Relaxed crystal structures

Na3Ni2(SO4)2F3 (Fmm2), relaxed in r2SCAN:
{"group": "Fmm2", "cell": {"a": 10.448, "b": 9.058, "c": 9.153}, "sites": [["Na", "4a", 0, 0, 0.265], ["Na", "8c", 0, 0.2885, 0.0236], ["Ni", "8d", 0.1899, 0, -0.0055], ["S", "8b", 0.25, 0.25, 0.2545], ["O", "16e", 0.1678, 0.1554, 0.161], ["O", "16e", 0.1606, 0.163, 0.8449], ["F", "4a", 0, 0, 0.015], ["F", "8d", 0.3752, 0, -0.0253]]}

Na2Mn(SO4)F2 (Cmcm), relaxed in r2SCAN:
{"group": "Cmcm", "cell": {"a": 6.68, "b": 11.328, "c": 6.604}, "sites": [["Na", "8e", 0.2628, 0, 0], ["Mn", "4c", 0, 0.2816, 0.25], ["S", "4c", 0, 0.7634, 0.25], ["O", "8g", 0.3204, 0.34, 0.25], ["O", "8f", 0, 0.3126, 0.5685], ["F", "4c", 0, 0.4672, 0.25], ["F", "4c", 0, 0.1004, 0.25]]}

Na2Fe(SO4)F2 (C2/c), relaxed in r2SCAN:
{"group": "C2/c", "cell": {"a": 6.642, "b": 11.12, "c": 6.545, "beta": 91.56}, "sites": [["Na", "8f", 0.2401, 0.0027, 0.0101], ["Fe", "4e", 0, 0.2159, 0.25], ["S", "4e", 0, 0.7377, 0.25], ["O", "8f", 0.0394, 0.1856, 0.9306], ["O", "8f", 0.1766, 0.3404, 0.7153], ["F", "4e", 0, 0.0366, 0.25], ["F", "4e", 0, 0.392, 0.25]]}
